Relaxed point defects in InSiSe3 (R-3)

Each is one defect in a periodic cell, named by the atoms that it adds and removes. Nearby atoms may have rearranged, and its site needn't be the most stable one. Unless it was free, the lattice is the bulk crystal's, which may come from another functional.

Si in place of one Se atom (In10Se29Si11, charge -2), loosely relaxed in r2SCAN+rVV10:
50
Lattice="0 -7.529 -6.7794 9.7805 -5.6468 0 -3.2602 -9.4113 6.7794" pbc="T T T"
Si -0.004 -7.508 -5.647
Se 5.321 -9.409 -5.109
Se 5.466 -13.207 -4.991
Se 8.637 -11.258 -5.023
Se 8.666 -15.014 -4.925
Se 2.164 -11.342 -4.884
Se 2.166 -7.454 -4.92
Se 4.404 -15.019 -1.761
Se 1.099 -13.195 -1.75
Se 7.641 -13.182 -1.753
Se 7.543 -9.409 -1.825
Se 1.094 -5.754 -1.765
Se 7.593 -16.94 -1.741
Se 4.294 -11.323 -1.75
Se 1.082 -9.408 -1.739
Se 4.397 -7.573 -1.738
Si 3.264 -16.918 -1.186
Si 6.502 -11.288 -1.154
Si 0.006 -11.306 -1.11
Si 3.271 -5.681 -1.108
In 0.099 -3.575 -0.13
In 6.51 -18.864 0.006
In -0.023 -15.097 0.01
In 6.542 -15.051 0.006
In 3.261 -13.199 0.012
In 3.269 -9.397 -0.005
In 0.025 -7.487 0.043
In 6.586 -7.535 0.014
In 6.477 -3.78 -0.005
Si 3.24 -16.956 1.09
Si 6.55 -11.279 1.124
Si 0.004 -11.3 1.171
Si 3.264 -5.639 1.175
Se 5.436 -16.954 1.739
Se -1.029 -5.547 1.703
Se 2.174 -15.059 1.771
Se -1.077 -13.202 1.783
Se 5.462 -13.186 1.774
Se 2.21 -11.302 1.776
Se -1.102 -9.398 1.799
Se 5.423 -9.412 1.777
Se 2.191 -7.574 1.783
Si -2.073 -11.403 4.842
Se 1.107 -9.335 4.944
Se 1.14 -13.243 4.999
Se 4.367 -11.289 4.984
Se 4.335 -15.045 5.068
Se -2.18 -7.504 5.056
Si 6.589 -15.173 5.613
In -0.207 -11.261 6.684

Si in place of one Se atom (In10Se29Si11, charge +3, atomic moments summing to 0.5 μB), loosely relaxed in r2SCAN+rVV10:
50
Lattice="0 -7.529 -6.7794 9.7805 -5.6468 0 -3.2602 -9.4113 6.7794" pbc="T T T"
In 6.569 -11.313 -6.772
In 3.541 -9.502 -6.458
Si 0.072 -7.693 -6.021
Se 8.814 -11.455 -5.193
Se 2.18 -7.586 -5.159
Se 8.676 -15.074 -5.126
Se 5.464 -13.192 -4.998
Se 2.159 -11.292 -4.901
Se 5.614 -9.502 -4.78
Se 7.671 -13.134 -1.826
Se 4.288 -7.508 -1.777
Se 1.068 -5.384 -1.782
Se 7.594 -16.895 -1.654
Se 4.26 -15.013 -1.725
Se 1.075 -13.139 -1.687
Se 4.329 -11.269 -1.706
Se 1.104 -9.391 -1.663
Se 7.7 -9.365 -1.688
Si 6.535 -11.265 -1.119
Si 3.258 -5.585 -1.104
Si 3.301 -16.946 -0.984
Si -0.013 -11.259 -0.965
In 6.477 -14.907 -0.16
In 0.112 -7.343 -0.212
In 6.609 -18.929 -0.053
In 0.029 -15.109 -0.053
In 6.457 -7.521 -0.052
In 3.226 -13.169 0.082
In 3.294 -9.414 0.09
In -0.08 -3.95 0.29
Si 6.516 -11.311 1.172
Si 3.254 -5.652 1.186
Si 3.204 -16.913 1.325
Si 0.068 -11.397 1.321
Se 5.536 -16.887 1.701
Se 5.458 -13.251 1.757
Se 5.455 -9.405 1.834
Se 2.095 -7.55 1.757
Se -1.071 -5.864 1.84
Se 2.081 -15.039 1.889
Se -1.109 -13.276 1.865
Se 2.269 -11.33 1.889
Se -1.117 -9.623 2.218
Si -2.59 -10.953 3.466
Se 4.166 -14.996 4.901
Se -2.124 -7.473 4.884
Se 1.037 -13.049 5.094
Se 4.398 -11.282 5.097
Se 1.108 -9.497 5.137
Si 6.421 -15.031 5.215

Si in place of one Se atom (In10Se29Si11, charge -1, atomic moments summing to 0.5 μB), loosely relaxed in r2SCAN+rVV10:
50
Lattice="0 -7.529 -6.7794 9.7805 -5.6468 0 -3.2602 -9.4113 6.7794" pbc="T T T"
Si -0.008 -7.525 -5.697
Se 5.379 -9.428 -5.064
Se 8.66 -15.025 -4.968
Se 5.451 -13.2 -4.995
Se 2.167 -11.307 -4.96
Se 8.677 -11.269 -5.016
Se 2.167 -7.479 -4.98
Se 7.601 -16.922 -1.752
Se 1.091 -13.209 -1.753
Se 7.626 -13.181 -1.77
Se 4.285 -11.327 -1.761
Se 1.084 -9.398 -1.763
Se 7.538 -9.41 -1.811
Se 4.385 -7.581 -1.755
Se 1.102 -5.739 -1.815
Se 4.382 -15.013 -1.743
Si 3.277 -16.922 -1.154
Si 0.012 -11.299 -1.118
Si 6.488 -11.297 -1.149
Si 3.272 -5.683 -1.135
In 0.028 -3.681 -0.117
In 6.525 -18.821 0.018
In -0.028 -15.102 -0.013
In 6.549 -15.04 0.009
In 3.253 -13.181 0.032
In 3.26 -9.419 -0.001
In 0.017 -7.487 0.006
In 6.554 -7.536 0.009
In 6.516 -3.797 0.011
Si 3.261 -16.947 1.128
Si 6.53 -11.285 1.13
Si 3.259 -5.643 1.148
Si -0.008 -11.302 1.163
Se -1.042 -5.561 1.707
Se 5.456 -16.93 1.779
Se 2.158 -15.058 1.775
Se -1.094 -13.197 1.814
Se 5.453 -13.199 1.783
Se 2.189 -11.296 1.787
Se -1.096 -9.397 1.806
Se 5.425 -9.403 1.782
Se 2.177 -7.564 1.77
Se 4.324 -15.035 5.019
Se 1.144 -13.221 4.995
Se 4.375 -11.292 5.012
Se 1.108 -9.387 4.971
Se -2.189 -7.47 5.022
Si -2.063 -11.36 5.078
Si 6.544 -15.095 5.551
In -0.043 -11.315 6.72

Se in place of one In atom (In9Se31Si10, charge +1), relaxed in r2SCAN+rVV10:
50
Lattice="0 -7.529 -6.7794 9.7805 -5.6468 0 -3.2602 -9.4113 6.7794" pbc="T T T"
In 6.507 -11.303 -6.754
In 3.261 -9.402 -6.763
Si 0.004 -7.528 -5.622
Se 8.682 -15.081 -4.994
Se 5.425 -13.22 -4.951
Se 2.141 -11.271 -4.981
Se 8.666 -11.289 -4.985
Se 5.423 -9.43 -5.008
Se 2.201 -7.516 -5
Se 7.56 -16.953 -1.801
Se 4.317 -15.053 -1.829
Se 1.097 -13.16 -1.82
Se 7.666 -13.196 -1.791
Se 4.338 -11.318 -1.792
Se 1.074 -9.352 -1.763
Se 7.626 -9.387 -1.764
Se 4.369 -7.557 -1.751
Se 1.035 -5.689 -1.728
Si 3.242 -16.964 -1.166
Si -0.031 -11.291 -1.168
Si 6.531 -11.283 -1.152
Si 3.258 -5.676 -1.102
In 6.481 -15.076 -0.068
In 6.496 -18.848 -0.006
In -0.006 -15.058 -0.021
In 3.242 -13.205 -0.03
In 3.289 -9.438 -0.006
Se -0.002 -7.546 -0.018
In 6.525 -7.535 0.025
In -0.004 -3.737 0.011
Si 3.255 -16.941 1.117
Si 0.015 -11.287 1.106
Si 6.512 -11.33 1.124
Si 3.23 -5.642 1.178
Se 5.46 -16.938 1.735
Se 5.415 -13.229 1.731
Se 2.207 -11.302 1.742
Se -1.105 -9.362 1.715
Se 2.088 -7.564 1.746
Se -1.04 -5.701 1.739
Se 2.143 -15.049 1.755
Se -1.1 -13.169 1.75
Se 5.435 -9.429 1.791
Se 4.298 -15.068 5.035
Se 1.064 -13.182 5.029
Se -2.155 -11.312 5.016
Se 4.346 -11.333 4.993
Se 1.04 -9.42 4.997
Se -2.181 -7.525 5.015
Si 6.501 -15.071 5.655

Se in place of one In atom (In9Se31Si10, charge -1), relaxed in r2SCAN+rVV10:
50
Lattice="0 -7.529 -6.7794 9.7805 -5.6468 0 -3.2602 -9.4113 6.7794" pbc="T T T"
In 6.553 -11.308 -6.727
Si 0.021 -7.574 -5.642
Se 8.706 -15.137 -5.063
Se 2.227 -7.577 -5.053
Se 5.401 -13.233 -5.007
Se 2.15 -11.299 -5.045
Se 8.681 -11.338 -4.978
Se 5.399 -9.457 -5.006
Se 1.262 -5.314 -2.135
Se 1.109 -13.091 -1.792
Se 4.303 -11.292 -1.779
Se 7.603 -9.409 -1.793
Se 1.019 -9.284 -1.771
Se 4.391 -7.52 -1.79
Se 7.576 -16.913 -1.726
Se 4.393 -15.032 -1.713
Se 7.628 -13.204 -1.721
Si 3.27 -5.585 -1.241
Si 3.291 -16.934 -1.122
Si 6.489 -11.274 -1.14
Si -0.016 -11.215 -1.09
In 0.036 -15.067 -0.075
Se -0.167 -7.47 -0.065
In 0.076 -3.876 -0.129
In 3.246 -13.18 0.004
In 3.18 -9.341 -0.025
In 6.529 -7.538 -0.002
In 6.549 -18.826 0.052
In 6.616 -15.072 0.149
Si 6.49 -11.292 1.135
Si 3.208 -5.667 1.055
Si 3.247 -16.975 1.154
Si -0.039 -11.281 1.199
Se -1.016 -13.3 1.68
Se 2.195 -11.283 1.746
Se 2.031 -7.521 1.693
Se -1.05 -5.707 1.683
Se 5.422 -16.99 1.819
Se 2.152 -15.069 1.773
Se 5.402 -13.177 1.795
Se 5.404 -9.395 1.772
Se -1.302 -9.701 2.12
Se 4.339 -15.051 5.024
Se 1.245 -13.127 5.044
Se -2.159 -11.297 5.002
Se 4.42 -11.288 5.042
Se 1.102 -9.392 4.984
Se -2.171 -7.49 5.01
Si 6.538 -15.05 5.641
In 0.004 -11.321 6.736

Se in place of one In atom (In9Se31Si10, charge -3), loosely relaxed in r2SCAN+rVV10:
50
Lattice="0 -7.529 -6.7794 9.7805 -5.6468 0 -3.2602 -9.4113 6.7794" pbc="T T T"
Si 0.012 -7.53 -5.617
Se 5.497 -13.107 -5.098
Se 8.714 -15.078 -5.017
Se 2.202 -11.301 -5.038
Se 8.708 -11.241 -5.037
Se 5.508 -9.377 -5.037
Se 2.236 -7.536 -5.048
Se 7.532 -12.989 -2.104
Se 1.05 -9.462 -1.973
Se 7.568 -16.974 -1.805
Se 4.355 -14.978 -1.834
Se 1.093 -13.184 -1.792
Se 4.263 -11.164 -1.777
Se 7.624 -9.324 -1.759
Se 4.393 -7.481 -1.834
Se 1.09 -5.673 -1.844
Si 3.332 -16.895 -1.152
Si 6.492 -11.244 -1.214
Si 3.231 -5.619 -1.206
Si -0.01 -11.255 -1.143
In 6.657 -14.811 -0.298
In 0.049 -15.063 -0.082
In 3.267 -13.071 -0.061
In 3.008 -9.223 -0.118
In 6.594 -18.773 0.024
In 6.523 -7.558 0.039
In -0.003 -4.097 0.025
In 3.273 -1.919 0.009
Se -0.725 -8.75 0.781
Si 3.358 -16.881 1.112
Si 6.528 -11.207 1.08
Si 3.289 -5.665 1.075
Si -0.066 -11.214 1.171
Se 5.449 -13.154 1.648
Se 5.569 -16.816 1.679
Se 2.208 -15.012 1.73
Se -1.006 -13.319 1.666
Se 2.171 -11.218 1.684
Se 5.286 -9.375 1.68
Se 2.23 -7.479 1.794
Se -1.17 -5.506 1.906
Se -1.24 -10.017 2.758
Se 4.343 -15.055 5.002
Se 1.132 -13.12 4.992
Se 4.42 -11.27 4.986
Se 1.138 -9.415 5.009
Se -2.185 -7.545 4.993
Se -2.218 -11.404 5.153
Si 6.517 -15.078 5.67
In 3.298 -13.145 6.734

Se in place of one In atom (In9Se31Si10, charge -5), relaxed in r2SCAN+rVV10:
50
Lattice="0 -7.529 -6.7794 9.7805 -5.6468 0 -3.2602 -9.4113 6.7794" pbc="T T T"
Si 0.014 -7.589 -5.614
Se 5.462 -13.207 -5.133
Se 8.785 -11.235 -5.075
Se 5.469 -9.43 -5.031
Se 2.237 -7.622 -5.041
Se 8.743 -15.085 -4.921
Se 2.39 -11.286 -4.899
Se 7.306 -12.912 -2.386
Se 1.356 -5.714 -2.339
Se 1.164 -9.474 -1.99
Se 4.216 -11.202 -1.757
Se 7.546 -9.35 -1.796
Se 4.514 -7.505 -1.773
Se 4.455 -15.017 -1.713
Se 1.042 -13.204 -1.741
Se 7.591 -16.707 -1.571
Si 3.274 -5.646 -1.303
Si 6.418 -11.202 -1.17
Si 3.341 -16.885 -1.104
Si 0.08 -11.195 -1.119
Se -1.176 -7.467 -0.404
In 3.293 -13.156 -0.093
In 3.065 -9.211 -0.085
In 3.31 -20.704 0.014
In 6.606 -18.787 -0.045
In 0.037 -15.116 0.018
In 0.028 -4.564 0.05
In 3.105 -2 -0.049
In 6.657 -7.627 0.081
In 6.938 -14.981 0.486
Si 3.225 -5.65 1.005
Si 3.329 -16.953 1.169
Si 0.084 -11.288 1.176
Si 6.5 -11.278 1.163
Se -1.016 -13.23 1.707
Se 2.274 -11.326 1.73
Se 5.217 -9.384 1.658
Se 2.025 -7.426 1.652
Se 2.212 -15.061 1.781
Se 5.332 -13.18 1.759
Se 5.502 -16.987 1.86
Se -0.87 -9.61 2.258
Se -1.5 -5.407 2.422
Se 4.397 -15.035 5.037
Se 1.203 -13.115 5.024
Se -2.242 -11.383 5.022
Se 4.422 -11.25 5.008
Se 1.155 -9.42 5.049
Se -2.115 -7.555 5.026
Si 6.581 -15.116 5.677

Se in place of one In atom (In9Se31Si10, charge -2, atomic moments summing to 0.7 μB), loosely relaxed in r2SCAN+rVV10:
50
Lattice="0 -7.529 -6.7794 9.7805 -5.6468 0 -3.2602 -9.4113 6.7794" pbc="T T T"
Si 0.023 -7.552 -5.655
Se 8.716 -15.102 -5.056
Se 5.482 -13.124 -5.114
Se 2.179 -11.291 -5.041
Se 8.71 -11.275 -5.045
Se 5.514 -9.398 -5.046
Se 2.232 -7.574 -5.045
Se 7.463 -12.973 -2.185
Se 4.31 -14.979 -1.861
Se 1.025 -9.426 -1.824
Se 7.611 -9.313 -1.764
Se 4.365 -7.497 -1.817
Se 1.063 -5.686 -1.825
Se 7.584 -16.964 -1.734
Se 1.07 -13.156 -1.718
Se 4.234 -11.157 -1.74
Si 3.326 -16.912 -1.158
Si 6.477 -11.234 -1.228
Si 3.207 -5.63 -1.192
Si -0.022 -11.241 -1.031
In 6.573 -14.794 -0.346
In 6.563 -18.799 0.043
In 0.053 -15.097 -0.035
In 3.282 -13.107 -0.041
In 3.074 -9.231 -0.019
In 6.503 -7.539 0.004
In 0.001 -4.03 -0.007
In 3.277 -1.934 -0.018
Se -0.802 -8.407 0.563
Si 3.364 -16.904 1.111
Si 6.514 -11.236 1.071
Si 3.261 -5.671 1.091
Si 0.032 -11.405 1.277
Se 5.58 -16.808 1.663
Se 2.215 -15.038 1.742
Se 5.454 -13.183 1.663
Se 5.343 -9.384 1.72
Se -1.031 -13.355 1.775
Se 2.25 -11.299 1.762
Se 2.222 -7.488 1.85
Se -1.16 -5.56 1.887
Se -1.096 -9.818 2.471
Se 4.35 -15.042 4.979
Se 1.125 -13.144 4.988
Se -2.167 -11.354 5.042
Se 4.427 -11.278 4.976
Se 1.131 -9.418 5.021
Se -2.153 -7.527 5.011
Si 6.534 -15.078 5.629
In 3.293 -13.159 6.719

Se in place of one Si atom (In10Se31Si9, charge +2), relaxed in r2SCAN+rVV10:
50
Lattice="0 -7.529 -6.7794 9.7805 -5.6468 0 -3.2602 -9.4113 6.7794" pbc="T T T"
Se 0.015 -7.53 -5.598
Se 5.471 -13.172 -5.072
Se 2.156 -11.271 -5.05
Se 8.642 -15.165 -4.981
Se 8.597 -11.217 -4.96
Se 5.474 -9.457 -4.956
Se 2.33 -7.507 -4.959
Se 7.584 -16.909 -1.786
Se 1.135 -13.166 -1.811
Se 7.635 -13.175 -1.769
Se 4.323 -11.282 -1.76
Se 1.093 -9.385 -1.782
Se 7.617 -9.388 -1.752
Se 4.343 -7.556 -1.824
Se 1.046 -5.674 -1.816
Se 4.349 -15.035 -1.738
Si 0.004 -11.286 -1.154
Si 3.241 -5.66 -1.186
Si 3.264 -16.937 -1.107
Si 6.513 -11.296 -1.124
In 0.094 -14.987 -0.053
In 6.523 -18.714 -0.01
In 6.533 -15.022 0.005
In 3.274 -13.157 0.014
In 3.232 -9.421 -0.003
In 0.003 -7.561 0.01
In 6.42 -7.591 -0.029
In 0.002 -3.867 -0.039
In 3.339 -1.935 -0.004
Si 0 -11.291 1.129
Si 3.259 -5.651 1.098
Si 3.278 -16.943 1.179
Si 6.514 -11.29 1.162
Se -1.1 -13.213 1.728
Se 5.472 -16.937 1.81
Se 2.135 -15.077 1.834
Se 5.422 -13.199 1.788
Se 2.195 -11.306 1.77
Se -1.107 -9.406 1.79
Se 5.407 -9.396 1.809
Se 2.169 -7.54 1.762
Se -1.067 -5.638 1.798
Se 1.074 -13.166 4.943
Se 4.371 -11.303 5.02
Se 1.063 -9.426 5.039
Se 4.333 -15.071 5.061
Se -2.143 -11.298 5.063
Se -2.172 -7.505 5.076
Si 6.527 -15.059 5.507
In 3.187 -13.151 6.711

Se in place of one Si atom (In10Se31Si9, charge -2), relaxed in r2SCAN+rVV10:
50
Lattice="0 -7.529 -6.7794 9.7805 -5.6468 0 -3.2602 -9.4113 6.7794" pbc="T T T"
Se 8.728 -11.249 -5.405
Se 5.537 -9.407 -5.067
Se 5.42 -13.125 -5.037
Se 2.107 -11.272 -4.998
Se 2.691 -7.345 -4.986
Se 0.34 -8.345 -4.866
Se 4.386 -15.029 -1.854
Se 7.608 -13.188 -1.859
Se 7.574 -9.412 -1.891
Se 7.583 -16.924 -1.818
Se 1.095 -13.172 -1.833
Se 4.308 -11.285 -1.832
Se 1.102 -9.403 -1.789
Se 4.347 -7.496 -1.804
Se 1.034 -5.613 -1.811
Si 3.265 -16.923 -1.232
Si -0.012 -11.3 -1.164
Si 6.517 -11.282 -1.217
Si 3.226 -5.598 -1.154
In 6.512 -18.767 -0.091
In 3.3 -13.173 -0.083
In -0.021 -7.52 -0.077
In 0.048 -14.987 -0.027
In 6.523 -15.024 -0.048
In 3.232 -9.417 -0.042
In 6.408 -7.519 -0.042
In -0.058 -3.725 -0.033
In -0.012 -18.72 0.063
Si 3.323 -16.906 1.053
Si -0.023 -11.298 1.114
Si 6.511 -11.319 1.068
Si 3.237 -5.598 1.124
Se 5.507 -16.879 1.709
Se 2.307 -14.967 1.717
Se 5.418 -13.197 1.711
Se 2.174 -11.302 1.703
Se 5.285 -9.503 1.723
Se -1.091 -9.385 1.718
Se 2.143 -7.526 1.703
Se -1.095 -5.795 1.724
Se -1.11 -13.154 1.761
Se 8.23 -8.039 1.751
Se 4.358 -11.256 4.855
Se 1.088 -9.364 4.934
Se 1.043 -13.098 5.002
Se -2.188 -7.669 5.245
Se 4.499 -15.106 5.29
Se -2.264 -11.077 5.369
Si 6.42 -14.838 6.606
In 3.25 -13.109 6.68

Se in place of one Si atom (In10Se31Si9, charge -4), loosely relaxed in r2SCAN+rVV10:
50
Lattice="0 -7.529 -6.7794 9.7805 -5.6468 0 -3.2602 -9.4113 6.7794" pbc="T T T"
Se 8.713 -11.357 -5.43
Se 2.021 -7.527 -5.363
Se 5.413 -9.45 -5.165
Se 5.544 -13.205 -5.041
Se 2.259 -11.239 -4.899
Se -0.105 -7.369 -3.565
Se 7.574 -9.576 -1.953
Se 7.635 -16.889 -1.791
Se 4.356 -14.977 -1.782
Se 1.097 -13.16 -1.755
Se 4.303 -7.539 -1.766
Se 7.601 -13.329 -1.651
Se 4.33 -11.354 -1.719
Se 1.184 -9.399 -1.641
Se 1.098 -5.555 -1.623
Si 3.248 -16.886 -1.27
Si 6.523 -11.366 -1.12
Si 0.001 -11.288 -1.066
Si 3.305 -5.62 -1.038
In 6.504 -18.861 -0.218
In 6.629 -7.569 -0.218
In -0.088 -15.099 -0.134
In 0.081 -3.665 0.008
In 3.245 -13.207 0.054
In 3.286 -9.451 0.126
In 0.016 -7.507 0.127
In 6.467 -15.034 0.158
Si 3.216 -16.965 1.012
Si -0.021 -11.339 1.209
Si 6.518 -11.331 1.168
Si 3.345 -5.585 1.234
Se 8.724 -7.443 1.439
Se 5.396 -16.986 1.702
Se 2.119 -15.092 1.723
Se 5.504 -9.355 1.71
Se -1.141 -13.211 1.766
Se 2.215 -7.498 1.831
Se 5.346 -13.135 1.921
Se 2.162 -11.375 1.869
Se -1.044 -9.419 1.87
Se -1.1 -5.668 1.851
Se 4.339 -11.175 4.754
Se 1.1 -9.354 4.818
Se 4.532 -15.142 5.001
Se 1.075 -13.163 4.957
Se -2.257 -7.676 5.049
Se -2.257 -11.148 5.082
Si 6.518 -15.07 6.516
In 3.322 -13.231 6.539
In -0.04 -11.224 6.64

Se in place of one Si atom (In10Se31Si9, charge -6), loosely relaxed in r2SCAN+rVV10:
50
Lattice="0 -7.529 -6.7794 9.7805 -5.6468 0 -3.2602 -9.4113 6.7794" pbc="T T T"
Se 8.755 -11.329 -5.353
Se 8.732 -14.913 -5.267
Se 2.045 -7.53 -5.319
Se 5.563 -13.158 -5.069
Se 5.408 -9.431 -5.13
Se 2.267 -11.286 -4.932
Se -0.164 -7.295 -3.532
Se 7.565 -9.619 -1.946
Se 7.288 -13.409 -1.761
Se 1.223 -9.597 -1.805
Se 4.304 -7.506 -1.792
Se 1.242 -5.235 -1.808
Se 7.627 -16.906 -1.748
Se 4.355 -15.002 -1.739
Se 1.075 -13.265 -1.734
Se 4.29 -11.281 -1.677
Si 3.229 -16.905 -1.274
Si 6.49 -11.405 -1.108
Si 0.031 -11.342 -1.084
Si 3.317 -5.558 -1.089
In 6.504 -18.891 -0.237
In 6.638 -7.585 -0.182
In -0.088 -15.153 -0.128
In 3.26 -13.195 0.037
In -0.003 -7.436 -0.041
In 3.2 -9.363 0.077
In 0.015 -3.704 0.075
In 6.551 -15.062 0.205
Si 3.218 -16.968 1.013
Si -0.041 -11.357 1.191
Si 6.543 -11.29 1.183
Si 3.367 -5.627 1.191
Se 5.39 -16.993 1.713
Se 2.151 -15.085 1.729
Se -1.096 -13.267 1.731
Se 5.434 -9.352 1.678
Se 2.157 -11.352 1.823
Se 5.381 -13.139 1.899
Se 2.326 -7.503 1.9
Se -1.104 -9.532 1.951
Se -1.159 -5.499 1.993
Se 4.367 -11.136 4.7
Se 1.087 -9.422 4.817
Se 4.546 -15.161 5.022
Se 1.195 -13.124 4.998
Se -2.257 -7.705 5.041
Se -2.284 -11.163 5.147
Si 6.539 -15.074 6.547
In 3.393 -13.217 6.566
In -0.06 -11.264 6.676

Se in place of one Si atom (In10Se31Si9, charge +1, atomic moments summing to 0.7 μB), relaxed in r2SCAN+rVV10:
50
Lattice="0 -7.529 -6.7794 9.7805 -5.6468 0 -3.2602 -9.4113 6.7794" pbc="T T T"
Se 0.01 -7.526 -5.318
Se 5.46 -13.165 -5.06
Se 2.154 -11.281 -5.058
Se 8.552 -15.337 -5.019
Se 8.527 -11.054 -4.999
Se 5.464 -9.418 -4.987
Se 2.476 -7.516 -5.007
Se 7.576 -16.927 -1.787
Se 4.36 -15.031 -1.775
Se 1.121 -13.177 -1.814
Se 7.633 -13.183 -1.8
Se 4.317 -11.288 -1.786
Se 1.086 -9.394 -1.797
Se 7.601 -9.4 -1.785
Se 4.369 -7.547 -1.81
Se 1.052 -5.668 -1.818
Si 3.268 -16.933 -1.15
Si -0.004 -11.297 -1.164
Si 6.512 -11.301 -1.155
Si 3.249 -5.658 -1.183
In 6.515 -18.733 -0.006
In 0.083 -15.008 -0.038
In 6.528 -15.025 -0.015
In 3.282 -13.165 -0.013
In 3.238 -9.42 -0.025
In -0.003 -7.564 -0.01
In 6.446 -7.588 -0.007
In -0.011 -3.85 -0.045
Si 3.285 -16.919 1.136
Si -0.005 -11.295 1.119
Si 6.512 -11.302 1.131
Si 3.261 -5.65 1.099
Se -1.098 -13.202 1.741
Se 2.192 -11.303 1.741
Se 2.166 -7.548 1.741
Se 5.474 -16.895 1.783
Se 2.188 -15.028 1.795
Se 5.426 -13.201 1.765
Se -1.107 -9.406 1.772
Se 5.375 -9.431 1.786
Se -1.073 -5.687 1.776
Se 1.085 -13.165 4.949
Se 4.371 -11.294 4.982
Se 1.076 -9.411 4.993
Se 4.377 -15.075 5.137
Se -2.171 -11.262 5.128
Se -2.187 -7.543 5.149
Si 6.527 -15.057 5.808
In 3.21 -13.147 6.712
In 0.064 -11.325 6.751

Se in place of one Si atom (In10Se31Si9, charge -1, atomic moments summing to 0.7 μB), loosely relaxed in r2SCAN+rVV10:
50
Lattice="0 -7.529 -6.7794 9.7805 -5.6468 0 -3.2602 -9.4113 6.7794" pbc="T T T"
Se 8.695 -11.198 -5.438
Se 5.441 -13.126 -5.054
Se 5.508 -9.428 -5.066
Se 2.128 -11.289 -5.006
Se 0.207 -8.113 -4.852
Se 2.644 -7.428 -4.939
Se 7.591 -9.403 -1.854
Se 7.597 -16.907 -1.82
Se 4.374 -15.033 -1.837
Se 1.095 -13.192 -1.835
Se 7.613 -13.188 -1.848
Se 4.315 -11.278 -1.82
Se 1.114 -9.405 -1.805
Se 4.37 -7.507 -1.799
Se 1.035 -5.63 -1.816
Si 3.263 -16.935 -1.222
Si 0.007 -11.302 -1.174
Si 6.52 -11.287 -1.206
Si 3.228 -5.621 -1.164
In 6.527 -18.715 -0.104
In 3.284 -13.179 -0.079
In -0.008 -7.549 -0.071
In -0.012 -18.755 0.039
In 0.044 -15.015 -0.012
In 6.523 -15.021 -0.036
In 3.25 -9.413 -0.038
In 6.443 -7.539 -0.016
In -0.028 -3.761 -0.044
Si 3.314 -16.929 1.065
Si -0.006 -11.295 1.106
Si 6.519 -11.327 1.078
Si 3.251 -5.621 1.117
Se 5.497 -16.875 1.726
Se 2.264 -15.005 1.733
Se -1.107 -13.16 1.744
Se 5.413 -13.202 1.722
Se 2.195 -11.308 1.702
Se 5.346 -9.476 1.737
Se -1.092 -9.396 1.73
Se 2.161 -7.543 1.708
Se -1.076 -5.787 1.714
Se 8.342 -8.034 1.811
Se 4.36 -11.262 4.851
Se 1.015 -13.108 4.977
Se 1.075 -9.382 4.955
Se -2.178 -7.625 5.223
Se 4.448 -15.099 5.259
Se -2.291 -11.057 5.384
Si 6.386 -14.792 6.497
In 3.204 -13.102 6.642

Se in place of one Si atom (In10Se31Si9, charge -3, atomic moments summing to 0.7 μB), loosely relaxed in r2SCAN+rVV10:
50
Lattice="0 -7.529 -6.7794 9.7805 -5.6468 0 -3.2602 -9.4113 6.7794" pbc="T T T"
Se 8.786 -11.326 -5.446
Se 2.094 -7.522 -5.418
Se 8.766 -14.911 -5.324
Se 5.402 -9.457 -5.178
Se 5.51 -13.174 -5.07
Se 2.217 -11.244 -4.994
Se -0.231 -7.569 -3.639
Se 7.584 -9.537 -1.876
Se 7.629 -16.85 -1.76
Se 1.118 -13.146 -1.763
Se 4.32 -7.574 -1.785
Se 4.387 -14.985 -1.735
Se 4.321 -11.337 -1.7
Se 1.065 -5.66 -1.723
Se 1.186 -9.396 -1.62
Se 7.514 -13.328 -1.548
Si 3.269 -16.898 -1.248
Si 0.01 -11.285 -1.061
Si 6.497 -11.332 -1.062
Si 3.276 -5.662 -1.119
In 6.549 -18.854 -0.259
In -0.056 -15.078 -0.164
In 6.57 -7.513 -0.168
In 0.068 -3.701 -0.044
In 3.251 -13.205 0.073
In 3.288 -9.443 0.14
In -0.008 -7.53 0.133
In 6.449 -15.057 0.247
Si 3.232 -16.963 1.034
Si -0.008 -11.337 1.213
Si 6.517 -11.294 1.218
Si 3.309 -5.599 1.16
Se 5.405 -17.005 1.743
Se 2.126 -15.094 1.725
Se -1.128 -13.212 1.733
Se 5.496 -9.323 1.758
Se 2.198 -7.491 1.826
Se -1.078 -5.629 1.845
Se 5.364 -13.127 1.938
Se 2.178 -11.365 1.867
Se -1.046 -9.419 1.885
Se 4.342 -11.205 4.779
Se 1.126 -9.361 4.82
Se 1.069 -13.186 4.933
Se -2.228 -7.69 5.009
Se 4.519 -15.102 5.067
Se -2.278 -11.167 5.068
Si 6.571 -15.03 6.471
In 3.32 -13.187 6.584
In -0.024 -11.233 6.582
